Relaxed point defects in In3GaSe3 (Pnnm)

Each is one defect in a periodic cell, named by the atoms that it adds and removes. Nearby atoms may have rearranged, and its site needn't be the most stable one. Unless it was free, the lattice is the bulk crystal's, which may come from another functional.

One interstitial Ga atom (Ga13In36Se36, charge +1), relaxed in r2SCAN:
85
Lattice="0 0 -11.9613 0 -12.342 0 -15.5248 0 0" pbc="T T T"
Ga -14.809 -8.044 -11.95
In -12.691 -6.511 -11.956
In -2.82 -5.84 -11.957
Se -8.577 -10.449 -11.931
In -8.842 -7.467 -11.901
In -6.673 -4.863 -11.915
Se -6.932 -1.882 -11.939
In -4.989 -12.079 -9.953
In -1.082 -11.019 -9.982
Ga -7.067 -10.477 -9.963
In -12.185 -10.34 -9.955
Se -6.165 -8.15 -9.969
Se -0.784 -8.059 -9.96
Se -11.282 -7.851 -9.966
Se -4.234 -4.484 -9.974
Se -14.736 -4.279 -9.975
Se -9.368 -4.193 -9.971
In -3.329 -1.996 -9.984
Ga -8.464 -1.87 -9.976
In -14.448 -1.317 -9.955
In -10.543 -0.267 -9.982
Se -3.493 -10.668 -7.951
Se -8.596 -10.462 -7.997
In -4.374 -8.171 -7.973
Ga -14.81 -8.042 -7.975
In -8.843 -7.479 -8.02
In -12.699 -6.497 -7.982
In -2.831 -5.83 -7.984
In -6.676 -4.873 -8.043
Ga -0.713 -4.295 -7.988
In -11.148 -4.161 -7.964
Se -6.948 -1.893 -8.013
Se -1.583 -1.948 -7.952
Se -13.945 -10.391 -7.925
Se -12.003 -1.656 -7.949
In -1.218 -10.861 -6.085
In -3.512 -2.041 -6.056
In -5.007 -12.019 -5.991
Ga -7.12 -10.483 -5.994
In -12.021 -10.295 -6.021
Se -6.225 -8.137 -6.01
Se -11.209 -7.788 -6.01
Se -4.339 -4.546 -6.014
Se -14.745 -4.302 -5.974
Se -9.298 -4.21 -6.001
Ga -8.409 -1.866 -5.994
In -14.274 -1.48 -6.046
In -10.5 -0.302 -5.999
Se -0.766 -8.043 -5.947
Ga -0.026 -12.334 -3.984
Se -3.573 -10.686 -3.991
Se -8.6 -10.45 -3.985
Se -13.723 -10.249 -3.966
In -4.453 -8.2 -3.997
Ga -14.776 -7.98 -3.974
In -8.826 -7.476 -3.992
In -12.634 -6.479 -3.979
In -2.892 -5.868 -3.996
In -6.696 -4.867 -3.985
Ga -0.746 -4.373 -4.004
In -11.067 -4.153 -3.982
Se -1.8 -2.102 -4.014
Se -6.924 -1.892 -3.994
Se -11.939 -1.662 -3.986
In -5.014 -12.03 -1.986
Ga -7.113 -10.476 -1.985
Se -6.225 -8.13 -1.98
Se -0.776 -8.044 -2.003
Se -11.184 -7.797 -1.964
Se -4.313 -4.551 -1.967
Se -14.755 -4.3 -2.031
Se -9.3 -4.207 -1.965
In -3.501 -2.043 -1.956
Ga -8.401 -1.865 -1.985
In -10.505 -0.316 -1.98
In -1.236 -10.867 -1.885
In -12.01 -10.301 -1.925
In -14.276 -1.487 -1.938
Se -1.572 -1.946 -0.055
Se -3.534 -10.678 -0.023
Se -13.934 -10.391 -0.023
In -4.381 -8.172 -0.013
Ga -0.708 -4.293 0
In -11.157 -4.166 -0.006
Se -12.043 -1.671 -0.032

One interstitial Ga atom (Ga13In36Se36, charge +3), loosely relaxed in r2SCAN:
85
Lattice="0 0 -11.9613 0 -12.342 0 -15.5248 0 0" pbc="T T T"
Se -3.584 -10.651 -11.957
Se -8.648 -10.474 -11.955
In -11.11 -4.225 -11.96
Se -14.008 -10.404 -11.934
In -4.478 -8.17 -11.941
In -8.968 -7.513 -11.923
In -2.756 -5.948 -11.896
In -6.647 -4.904 -11.93
Se -1.555 -2.001 -11.937
Se -12.024 -1.751 -11.934
In -12.897 -6.395 -11.842
In -5.005 -12.032 -9.972
In -1.204 -11.067 -9.963
Ga -7.15 -10.52 -9.967
In -12.153 -10.36 -9.965
Se -6.287 -8.149 -9.968
Se -0.883 -8.056 -9.959
Se -11.374 -7.832 -9.963
Se -4.24 -4.541 -9.973
Se -14.681 -4.374 -9.97
Se -9.313 -4.263 -9.97
In -3.41 -2.027 -9.972
Ga -8.447 -1.894 -9.971
In -14.406 -1.32 -9.965
In -10.585 -0.372 -9.973
In -12.921 -6.367 -8.091
In -2.749 -5.963 -8.07
Se -3.599 -10.657 -7.986
Se -8.646 -10.471 -7.973
Se -13.999 -10.399 -7.992
In -4.484 -8.172 -7.992
In -8.961 -7.512 -8.002
In -6.64 -4.899 -8.012
Ga -0.69 -4.329 -7.955
In -11.101 -4.229 -7.978
Se -1.565 -2.001 -8
Se -6.956 -1.939 -7.973
Se -12.017 -1.754 -7.994
Ga -14.905 -8.092 -7.944
In -4.981 -11.971 -5.973
In -1.148 -11.075 -6.03
In -12.253 -10.506 -5.969
Ga -7.143 -10.456 -6.024
Se -0.88 -8.105 -5.974
Se -14.71 -4.318 -5.994
Ga -8.485 -1.951 -6.037
In -3.333 -1.92 -5.983
In -14.452 -1.349 -6.028
In -10.65 -0.468 -5.978
Se -6.241 -8.109 -5.925
Se -11.244 -8.031 -5.89
Se -4.238 -4.434 -5.948
Se -9.35 -4.319 -5.94
Se -3.515 -10.675 -3.994
Se -14.073 -10.476 -3.988
Se -8.664 -10.498 -3.977
Ga -9.7 -8.246 -3.985
In -4.35 -8.193 -3.98
Ga -14.917 -8.129 -3.987
In -12.834 -6.541 -3.994
In -7.854 -6.398 -3.988
In -2.715 -5.9 -3.998
In -6.045 -4.311 -3.987
Ga -0.659 -4.291 -3.988
In -11.218 -4.242 -3.99
Se -1.52 -1.946 -3.994
Se -12.091 -1.772 -3.986
Se -6.986 -1.842 -3.986
Se -11.258 -8.037 -2.088
In -4.973 -11.967 -1.998
In -1.149 -11.061 -1.952
In -12.266 -10.52 -2.002
Se -6.239 -8.115 -2.041
Se -0.878 -8.094 -1.991
Se -4.234 -4.427 -2.029
Se -14.703 -4.31 -1.996
Se -9.359 -4.32 -2.035
In -3.319 -1.911 -1.993
In -14.459 -1.34 -1.957
In -10.651 -0.472 -1.998
Ga -7.137 -10.461 -1.941
Ga -8.489 -1.955 -1.937
Ga -14.908 -8.091 -0.022
Ga -0.68 -4.332 -0.029
Se -6.957 -1.943 -0.011

One interstitial Ga atom (Ga13In36Se36, charge -1), loosely relaxed in r2SCAN:
85
Lattice="0 0 -11.9613 0 -12.342 0 -15.5248 0 0" pbc="T T T"
Se -8.561 -10.416 -11.953
Ga -0.736 -4.289 -11.954
Se -3.467 -10.768 -11.942
Se -13.843 -10.338 -11.949
In -4.304 -8.266 -11.941
Ga -14.781 -8.028 -11.933
In -8.84 -7.455 -11.929
In -12.707 -6.413 -11.914
In -11.049 -4.13 -11.936
Se -1.83 -2.03 -11.942
Se -11.777 -1.613 -11.941
In -5.025 -12.069 -9.967
Ga -7.072 -10.447 -9.961
In -12.031 -10.302 -9.961
Se -6.144 -8.134 -9.967
Se -4.362 -4.68 -9.98
Se -14.768 -4.23 -9.969
In -3.644 -2.146 -9.963
Ga -8.346 -1.838 -9.958
In -14.568 -1.296 -9.976
In -10.424 -0.263 -9.963
Se -0.743 -8.09 -9.93
Se -11.234 -7.774 -9.945
Se -9.228 -4.201 -9.95
In -1.066 -11.074 -9.822
Se -3.556 -10.755 -7.956
Se -8.562 -10.416 -7.962
In -4.354 -8.247 -7.957
In -8.85 -7.459 -7.967
In -2.796 -5.919 -7.994
Ga -0.727 -4.316 -7.975
In -11.049 -4.114 -7.963
Se -1.808 -2.042 -8.009
Se -6.864 -1.913 -7.953
Se -11.808 -1.602 -7.979
Se -13.796 -10.315 -7.939
Ga -14.766 -8.01 -7.945
In -12.691 -6.405 -7.944
In -6.681 -4.911 -7.944
In -14.598 -1.206 -6.787
In -5.034 -12.08 -5.955
In -1.079 -11.083 -6.003
Ga -7.083 -10.46 -5.958
In -11.945 -10.264 -5.985
Se -6.152 -8.135 -5.958
Se -0.752 -8.085 -5.953
Se -4.287 -4.641 -5.985
Se -14.744 -4.181 -6.006
In -3.555 -2.106 -5.991
Ga -8.36 -1.845 -5.955
In -10.467 -0.308 -5.97
Se -11.204 -7.72 -5.947
Se -9.291 -4.188 -5.939
Se -3.531 -10.735 -3.987
Se -8.565 -10.413 -3.954
Se -13.721 -10.251 -3.962
In -4.317 -8.214 -3.978
Ga -14.798 -7.963 -3.968
In -12.697 -6.399 -3.953
In -2.74 -5.882 -4.012
In -6.658 -4.912 -3.996
Ga -0.676 -4.251 -3.977
In -11.137 -4.057 -3.97
Se -1.759 -2.006 -4.004
Se -6.852 -1.926 -3.983
Se -11.92 -1.542 -3.987
In -8.826 -7.444 -3.944
Ga -14.652 -0.579 -3.916
In -1.128 -11.023 -2.108
In -4.991 -12.062 -1.97
Ga -7.056 -10.46 -1.982
Se -6.121 -8.143 -1.971
Se -0.754 -8.066 -1.968
Se -11.223 -7.724 -1.958
Se -4.295 -4.635 -2.02
Se -9.287 -4.188 -2.006
Se -14.75 -4.135 -1.957
In -3.547 -2.104 -2.012
Ga -8.367 -1.841 -2.005
In -10.469 -0.296 -2.007
In -11.971 -10.268 -1.932
In -14.559 -1.216 -1.117
In -6.68 -4.902 -0.057
In -2.789 -5.909 -0.03
Se -6.872 -1.899 -0.016

One interstitial Ga atom (Ga13In36Se36, charge -3), relaxed in r2SCAN:
85
Lattice="0 0 -11.9613 0 -12.342 0 -15.5248 0 0" pbc="T T T"
Se -8.636 -10.453 -11.956
Ga -14.799 -8.071 -11.958
Ga -0.637 -4.226 -11.952
Se -13.901 -10.39 -11.925
Se -3.234 -10.347 -11.902
In -4.344 -7.999 -11.948
In -2.85 -5.63 -11.924
In -11.229 -4.141 -11.933
Se -12.044 -1.656 -11.916
In -1.183 -10.858 -9.953
Ga -7.156 -10.435 -9.988
In -12.063 -10.307 -9.969
Se -6.227 -8.097 -9.99
Se -0.745 -7.993 -9.966
Se -11.204 -7.811 -9.998
Se -9.374 -4.322 -9.982
Se -4.328 -4.28 -9.974
Ga -8.56 -1.976 -9.968
In -3.244 -1.838 -9.973
In -10.593 -0.34 -9.973
In -5 -11.982 -9.916
Se -14.711 -4.265 -9.939
In -14.737 -1.179 -9.906
Se -13.877 -10.364 -7.996
Se -8.671 -10.44 -8.031
Se -3.281 -10.311 -8.038
Ga -14.785 -8.043 -7.992
In -4.399 -7.969 -7.993
In -8.89 -7.544 -7.965
In -12.706 -6.486 -7.986
In -2.899 -5.617 -7.987
In -11.164 -4.164 -7.985
Ga -0.678 -4.23 -7.956
Se -11.978 -1.679 -7.993
In -6.671 -4.984 -7.944
Se -7.123 -2.096 -7.934
Se -1.605 -1.924 -7.844
In -5.133 -12.305 -7.021
In -1.229 -10.887 -6.072
Ga -6.964 -10.564 -6.072
In -14.644 -1.127 -6.097
In -12.128 -10.357 -5.974
Se -0.752 -8.007 -6.016
Se -11.248 -7.86 -5.977
Se -14.635 -4.348 -6.048
In -10.654 -0.407 -5.952
Se -6.105 -8.179 -5.939
Se -4.305 -4.388 -5.938
Se -9.45 -4.325 -5.932
Ga -8.584 -1.999 -5.932
In -3.551 -1.817 -5.472
Ga -5.321 -12.108 -3.992
Se -8.441 -10.559 -3.993
Se -13.957 -10.428 -3.996
Se -3.137 -10.446 -4.026
Ga -14.843 -8.092 -4.001
In -4.192 -8.084 -3.995
In -8.795 -7.612 -3.981
In -12.752 -6.548 -4.01
In -2.769 -5.649 -3.996
Ga -0.517 -4.242 -3.983
In -11.319 -4.15 -3.986
Se -7.076 -2.12 -3.966
Se -1.025 -1.841 -3.964
Se -12.145 -1.661 -3.984
In -6.572 -5.037 -3.943
In -3.481 -1.781 -2.459
In -1.269 -10.895 -1.971
Ga -6.922 -10.63 -1.965
In -12.158 -10.356 -1.996
Se -6.052 -8.251 -2.03
Se -0.764 -8.029 -1.983
Se -11.283 -7.856 -2.019
Se -4.212 -4.354 -2.004
Se -9.502 -4.313 -2.015
Ga -8.611 -1.998 -2.017
In -10.681 -0.406 -2.001
Se -14.623 -4.371 -1.932
In -14.651 -1.058 -1.884
In -5.131 -0.01 -0.861
In -8.866 -7.549 -0.074
In -6.6 -4.998 -0.114
Se -1.515 -1.903 -0.077
In -12.746 -6.483 -0.033
Se -7.126 -2.118 -0.045

One interstitial Ga atom (Ga13In36Se36, charge +2, atomic moments summing to 0.6 μB), relaxed in r2SCAN:
85
Lattice="0 0 -11.9613 0 -12.342 0 -15.5248 0 0" pbc="T T T"
Ga -14.846 -8.063 -11.959
Se -8.588 -10.455 -11.909
In -8.866 -7.47 -11.853
In -6.659 -4.861 -11.874
Se -6.927 -1.877 -11.918
In -4.97 -12.115 -9.958
In -1.076 -11.023 -9.966
Ga -7.042 -10.479 -9.967
In -12.295 -10.361 -9.965
Se -6.099 -8.177 -9.968
Se -0.813 -8.057 -9.964
Se -11.354 -7.881 -9.966
Se -4.169 -4.459 -9.973
Se -14.711 -4.284 -9.975
Se -9.426 -4.164 -9.971
In -3.227 -1.979 -9.973
Ga -8.481 -1.863 -9.972
In -14.447 -1.319 -9.973
In -10.55 -0.223 -9.981
In -8.863 -7.482 -8.063
In -6.659 -4.871 -8.086
Se -8.596 -10.467 -8.02
In -4.337 -8.177 -7.953
Ga -14.845 -8.06 -7.974
In -12.721 -6.517 -7.969
In -2.806 -5.816 -7.974
Ga -0.676 -4.279 -7.978
In -11.188 -4.157 -7.952
Se -6.933 -1.886 -8.031
Se -3.444 -10.678 -7.916
Se -14.013 -10.42 -7.901
Se -1.512 -1.921 -7.912
Se -12.063 -1.648 -7.914
In -3.487 -2.037 -6.06
In -5.052 -12.054 -6.025
Ga -7.135 -10.47 -6.002
In -12.039 -10.299 -6.049
Se -6.245 -8.131 -6.035
Se -11.2 -7.805 -6.021
Se -4.336 -4.529 -6.022
Se -9.282 -4.217 -6.03
Ga -8.393 -1.878 -6.009
In -10.464 -0.279 -6.034
In -1.362 -10.812 -5.925
Se -0.798 -8.056 -5.937
Se -14.721 -4.29 -5.946
In -14.141 -1.54 -5.912
Se -3.654 -10.652 -3.991
Se -8.601 -10.457 -3.981
Se -13.727 -10.273 -3.981
In -4.514 -8.145 -3.994
Ga -14.777 -7.999 -3.985
In -8.823 -7.491 -3.982
In -12.617 -6.502 -3.982
In -2.908 -5.838 -3.993
In -6.701 -4.851 -3.995
Ga -0.745 -4.345 -3.991
In -11.008 -4.197 -3.983
Se -1.798 -2.072 -3.997
Se -6.922 -1.886 -3.997
Se -11.864 -1.688 -3.987
Ga -0.003 -0.008 -3.985
In -1.377 -10.801 -2.065
In -14.144 -1.536 -2.061
Ga -7.128 -10.462 -1.971
Se -0.802 -8.053 -2.03
Se -11.186 -7.811 -1.955
Se -4.325 -4.535 -1.957
Se -14.723 -4.288 -2.04
Ga -8.385 -1.875 -1.975
In -10.464 -0.284 -1.953
In -5.053 -12.056 -1.949
In -12.037 -10.303 -1.92
Se -6.242 -8.122 -1.948
Se -9.277 -4.213 -1.941
In -3.487 -2.04 -1.928
Se -3.459 -10.689 -0.065
Se -14.011 -10.422 -0.065
Se -1.511 -1.92 -0.075
Se -12.079 -1.662 -0.064
In -4.336 -8.181 -0.025
In -12.718 -6.525 -0.002
In -2.803 -5.821 -0.008
Ga -0.678 -4.279 -0.003
In -11.189 -4.164 -0.025

One interstitial Se atom (Ga12In36Se37, charge +2), loosely relaxed in r2SCAN:
85
Lattice="0 0 -11.9613 0 -12.342 0 -15.5248 0 0" pbc="T T T"
Se -3.464 -10.859 -11.904
Se -8.549 -10.496 -11.943
Se -13.842 -10.326 -11.864
In -4.321 -8.363 -11.89
Ga -0.691 -4.401 -11.883
In -11.123 -4.078 -11.9
Se -1.606 -2.097 -11.892
Se -12.014 -1.595 -11.915
Ga -14.806 -8.058 -11.846
Ga -8.486 -1.787 -10.067
Ga -7.016 -10.527 -10.012
Se -6.135 -8.229 -9.977
In -10.587 -0.265 -9.965
In -4.928 -12.093 -9.893
In -1.086 -11.08 -9.863
In -12.042 -10.241 -9.887
Se -0.798 -8.098 -9.895
Se -4.437 -4.571 -9.933
Se -14.713 -4.345 -9.921
Se -9.283 -4.163 -9.912
In -3.418 -2.097 -9.914
In -14.431 -1.352 -9.934
Se -11.061 -7.747 -9.843
In -6.574 -4.266 -8.408
In -2.869 -5.964 -7.977
Ga -0.739 -4.408 -7.967
Se -1.588 -2.063 -7.951
Se -11.99 -1.57 -7.951
Se -3.512 -10.788 -7.911
Se -8.47 -10.464 -7.882
Se -13.873 -10.328 -7.933
In -4.448 -8.287 -7.881
Ga -14.815 -8.029 -7.934
In -9.286 -7.93 -7.877
In -12.821 -6.316 -7.919
In -11.137 -4.062 -7.936
Se -7.05 -1.761 -7.929
Se -7.307 -6.365 -7.245
In -1.056 -11.045 -5.965
Se -0.796 -8.063 -5.95
Se -11.191 -7.747 -5.965
Se -4.311 -4.606 -6.006
Se -14.716 -4.345 -6.007
In -14.457 -1.341 -6
In -4.851 -12.178 -5.888
In -12.121 -10.257 -5.914
In -3.32 -2.164 -5.914
In -10.603 -0.254 -5.925
Ga -7.023 -10.724 -5.792
Se -9.494 -4.094 -5.844
Ga -8.521 -1.822 -5.801
Se -5.973 -8.517 -5.711
In -6.81 -5.062 -4.194
In -2.784 -5.972 -4.061
Ga -14.846 -8.016 -3.957
Ga -0.668 -4.415 -3.988
Se -3.325 -10.927 -3.883
Se -8.579 -10.558 -3.88
Se -13.923 -10.324 -3.93
In -8.869 -7.576 -3.87
In -11.281 -3.996 -3.905
Se -1.518 -2.072 -3.926
Se -6.938 -1.975 -3.941
Se -12.101 -1.502 -3.916
In -4.132 -8.42 -3.832
In -12.858 -6.302 -3.821
Se -6.053 -8.264 -1.954
Se -4.161 -4.707 -1.998
Se -9.418 -4.18 -1.973
In -3.377 -2.192 -1.96
Ga -8.457 -1.871 -1.985
In -10.506 -0.228 -1.963
In -4.954 -12.209 -1.921
Ga -7.009 -10.572 -1.945
In -12.089 -10.237 -1.942
Se -0.79 -8.064 -1.884
Se -11.326 -7.699 -1.942
Se -14.682 -4.391 -1.943
In -14.421 -1.345 -1.915
In -1.049 -11.113 -1.834
In -6.642 -4.932 -0.273
In -2.609 -6.166 -0.205
In -8.801 -7.513 -0.054
In -12.877 -6.267 -0.033
Se -6.93 -1.917 -0.015

One interstitial Se atom (Ga12In36Se37, charge +4), relaxed in r2SCAN:
85
Lattice="0 0 -11.9613 0 -12.342 0 -15.5248 0 0" pbc="T T T"
In -4.488 -8.22 -11.949
Ga -14.827 -8.085 -11.851
In -8.871 -7.505 -11.943
In -12.662 -6.581 -11.912
Ga -0.714 -4.464 -11.9
In -11.1 -4.241 -11.934
Se -11.998 -1.71 -11.942
Ga -7.161 -10.51 -9.975
Se -4.308 -4.543 -9.96
Se -14.724 -4.339 -9.988
Ga -8.414 -1.895 -9.98
In -12.124 -10.348 -9.891
Se -6.256 -8.19 -9.941
Se -0.858 -8.121 -9.949
Se -11.239 -7.868 -9.92
Se -9.324 -4.212 -9.93
In -3.458 -2.05 -9.889
In -5.107 -12.135 -9.841
In -14.282 -1.447 -9.816
In -10.425 -0.223 -9.841
In -1.211 -11.042 -9.744
Se -13.987 -10.407 -7.973
In -4.403 -8.252 -7.972
Ga -14.867 -8.051 -7.965
In -12.753 -6.497 -7.971
In -2.825 -5.921 -8
Ga -0.703 -4.384 -7.976
In -11.192 -4.15 -7.977
Se -1.552 -2.017 -8.021
Se -3.626 -10.777 -7.928
Se -8.635 -10.519 -7.921
In -8.902 -7.488 -7.877
In -6.65 -4.884 -7.931
Se -6.941 -1.887 -7.93
Se -11.976 -1.618 -7.944
In -10.422 -0.101 -6.059
In -5.143 -12.296 -6.045
In -1.123 -11.068 -6.027
Se -0.847 -8.092 -5.974
Se -11.347 -7.83 -5.963
Se -4.235 -4.566 -6.004
Se -14.717 -4.312 -6.004
In -3.31 -2.085 -6.004
In -14.448 -1.317 -6.024
Ga -7.096 -10.531 -5.918
In -12.253 -10.316 -5.942
Se -6.146 -8.243 -5.933
Se -9.449 -4.167 -5.938
Ga -8.487 -1.888 -5.93
In -6.707 -4.94 -4.076
Ga -0.745 -4.307 -4.085
Se -8.647 -10.476 -3.981
In -4.329 -8.262 -3.962
Ga -14.844 -8.112 -4.037
In -8.908 -7.488 -4.008
In -12.753 -6.528 -3.973
In -2.828 -5.898 -4.03
Se -1.564 -1.961 -3.977
Se -6.956 -1.944 -3.992
Se -3.382 -10.783 -3.882
Se -14.028 -10.459 -3.935
In -11.244 -4.163 -3.945
Se -12.201 -1.641 -3.857
In -3.57 -2.11 -2.189
In -12.099 -10.325 -2.056
In -5.135 -12.137 -1.978
Ga -7.157 -10.485 -2
Se -6.207 -8.181 -2.026
Se -11.272 -7.839 -2.004
Se -4.336 -4.609 -2.046
Se -14.792 -4.355 -1.982
Se -9.369 -4.229 -2.01
Ga -8.442 -1.919 -2.001
In -10.457 -0.253 -1.989
In -1.652 -10.636 -1.872
Se -0.778 -8.137 -1.933
In -13.897 -1.885 -1.843
Se -0.131 -0.207 -0.472
Se -1.764 -2.148 -0.115
Se -3.593 -10.747 -0.001
Se -8.636 -10.482 0.001
Se -13.871 -10.398 -0.015
In -2.932 -5.881 -0.004
In -6.721 -4.892 -0.01
Se -6.945 -1.916 -0.019

One interstitial Se atom (Ga12In36Se37, charge -2), loosely relaxed in r2SCAN:
85
Lattice="0 0 -11.9613 0 -12.342 0 -15.5248 0 0" pbc="T T T"
Se -1.271 -1.996 -11.951
Se -3.227 -10.356 -11.945
Se -8.646 -10.348 -11.885
In -8.98 -7.368 -11.94
Ga -8.575 -1.975 -10.056
In -3.301 -1.913 -10.071
Ga -6.972 -10.553 -9.986
In -12.154 -10.375 -10.026
Se -6.139 -8.191 -9.991
Se -0.801 -8.081 -10.001
Se -11.308 -7.873 -10.023
Se -14.614 -4.364 -10.002
Se -4.239 -4.388 -10.045
Se -9.438 -4.307 -10.026
In -14.59 -1.177 -10.021
In -10.661 -0.415 -10.048
In -1.3 -10.95 -9.897
In -5.158 0 -9.072
In -6.627 -4.943 -8.075
In -11.253 -4.212 -8.063
Se -7.097 -2.026 -8.087
Se -12.069 -1.714 -8.053
Se -8.542 -10.496 -7.97
Se -13.942 -10.425 -8.024
Ga -14.849 -8.101 -8.02
In -4.338 -8.095 -7.999
In -8.905 -7.573 -8.049
In -12.789 -6.526 -8.037
In -2.823 -5.728 -8.05
Ga -0.598 -4.341 -8.028
Se -1.464 -1.974 -8.026
Se -3.447 -10.533 -7.852
Se -11.306 -7.879 -6.066
Se -14.627 -4.367 -6.053
Se -4.234 -4.381 -6.065
Se -9.456 -4.332 -6.096
Ga -8.579 -2.002 -6.102
In -14.572 -1.173 -6.081
In -10.658 -0.429 -6.067
In -1.214 -10.928 -5.964
In -12.142 -10.384 -6.028
Se -6.172 -8.097 -6.006
Se -0.784 -8.067 -6.021
In -3.319 -1.869 -6.034
Ga -7.121 -10.411 -5.94
In -5.048 -12.005 -5.429
Se -6.981 -2.142 -4.284
Se -8.817 -10.189 -4.089
In -4.319 -8.116 -4.051
In -9.03 -7.269 -4.103
In -2.836 -5.732 -4.058
Ga -0.596 -4.367 -4.076
Se -1.352 -1.988 -4.12
Se -3.286 -10.493 -4.003
Se -13.935 -10.428 -4.027
Ga -14.825 -8.097 -4.025
In -12.752 -6.513 -4.043
In -6.662 -4.984 -4.016
In -11.137 -4.221 -3.996
Se -12.029 -1.726 -4.035
Se -6.127 -11.934 -2.417
Ga -8.058 -1.267 -2.193
Se -0.795 -8.089 -2.052
Se -14.646 -4.372 -2.065
Se -4.185 -4.369 -2.084
Se -9.351 -4.183 -2.082
In -3.14 -1.833 -2.092
In -14.542 -1.262 -2.069
In -10.575 -0.448 -2.102
In -1.257 -11.002 -1.962
In -12.108 -10.404 -2.038
Ga -7.46 -10.064 -2.034
Se -6.2 -7.986 -2.049
Se -11.272 -7.882 -2.034
In -4.713 -0.274 -0.276
In -6.664 -4.933 -0.2
In -11.13 -4.218 -0.154
Se -13.954 -10.434 -0.054
Ga -14.848 -8.105 -0.052
In -12.773 -6.499 -0.075
In -2.825 -5.698 -0.097
Se -11.996 -1.708 -0.116
In -4.366 -8.039 -0.042
Ga -0.565 -4.361 -0.032
Se -7.057 -2.08 -0.03

One interstitial Se atom (Ga12In36Se37, charge -4), relaxed in r2SCAN:
85
Lattice="0 0 -11.9613 0 -12.342 0 -15.5248 0 0" pbc="T T T"
Se -3.567 -10.696 -11.934
Se -14.441 -10.564 -11.912
Se -8.469 -10.419 -11.93
In -4.406 -8.184 -11.943
In -6.65 -4.843 -11.863
Se -6.873 -1.898 -11.919
Se -11.891 -1.732 -11.949
In -8.72 -7.435 -11.803
In -12.166 -10.316 -10.173
Se -0.824 -7.961 -10.061
In -5.004 -12.072 -10.004
Se -4.226 -4.521 -9.976
Se -14.676 -4.276 -10.041
In -14.315 -1.318 -10.013
In -0.983 -11.008 -9.905
Ga -7.061 -10.472 -9.88
Se -6.24 -8.116 -9.939
Se -11.288 -7.787 -9.939
Se -9.317 -4.22 -9.906
In -3.395 -2.028 -9.948
Ga -8.43 -1.86 -9.947
In -10.566 -0.304 -9.87
Ga -14.905 -8.009 -8.062
In -12.778 -6.449 -8.072
Se -3.688 -10.668 -7.991
Se -13.878 -10.296 -8.025
In -4.402 -8.143 -7.991
In -8.924 -7.474 -7.993
In -2.724 -5.898 -7.99
Ga -0.654 -4.287 -8.046
Se -1.524 -1.954 -8.013
Se -8.605 -10.442 -7.922
In -6.713 -4.859 -7.872
In -11.176 -4.148 -7.924
Se -6.943 -1.877 -7.93
Se -12.019 -1.648 -7.908
In -1.172 -10.981 -6.294
Se -1.093 -8.005 -6.259
Se -11.316 -7.739 -6.08
In -4.998 -12.024 -5.991
Se -6.182 -8.111 -5.976
Se -4.166 -4.506 -6.019
Se -14.717 -4.235 -6.007
In -3.357 -1.988 -6.026
In -14.423 -1.213 -5.986
Ga -7.101 -10.458 -5.938
Se -9.374 -4.17 -5.949
Ga -8.462 -1.843 -5.949
In -10.588 -0.246 -5.917
In -12.207 -10.246 -5.768
In -13.173 -6.317 -4.403
Se -14.558 -10.599 -4.249
In -8.91 -7.415 -4.18
Ga -15.163 -8.116 -4.115
Se -3.492 -10.672 -4.048
In -4.348 -8.173 -4.01
In -2.788 -5.826 -3.979
In -6.678 -4.886 -3.999
Ga -0.693 -4.247 -3.999
Se -6.874 -1.933 -4.035
Se -1.579 -1.916 -4.002
Se -12.003 -1.642 -3.968
Se -8.605 -10.433 -3.95
In -11.19 -4.254 -3.794
Se -12.585 -9.224 -3.048
In -10.43 -0.376 -2.09
In -4.927 -11.97 -2.036
In -1.08 -11.096 -1.964
Ga -7.059 -10.443 -2.009
Se -6.194 -8.095 -2.018
Se -1.027 -8.003 -1.975
Se -4.265 -4.508 -2.003
Se -14.713 -4.255 -2.043
Ga -8.359 -1.984 -1.987
In -3.416 -1.999 -2.008
Se -10.756 -7.709 -1.895
Se -9.12 -4.36 -1.941
In -14.272 -1.211 -1.938
In -11.376 -10.358 -0.939
Ga -14.881 -8.158 -0.138
In -12.649 -6.621 -0.146
In -2.759 -5.894 -0.016
Ga -0.685 -4.271 -0.048
In -11.095 -4.247 -0.002
Se -1.613 -1.939 -0.023
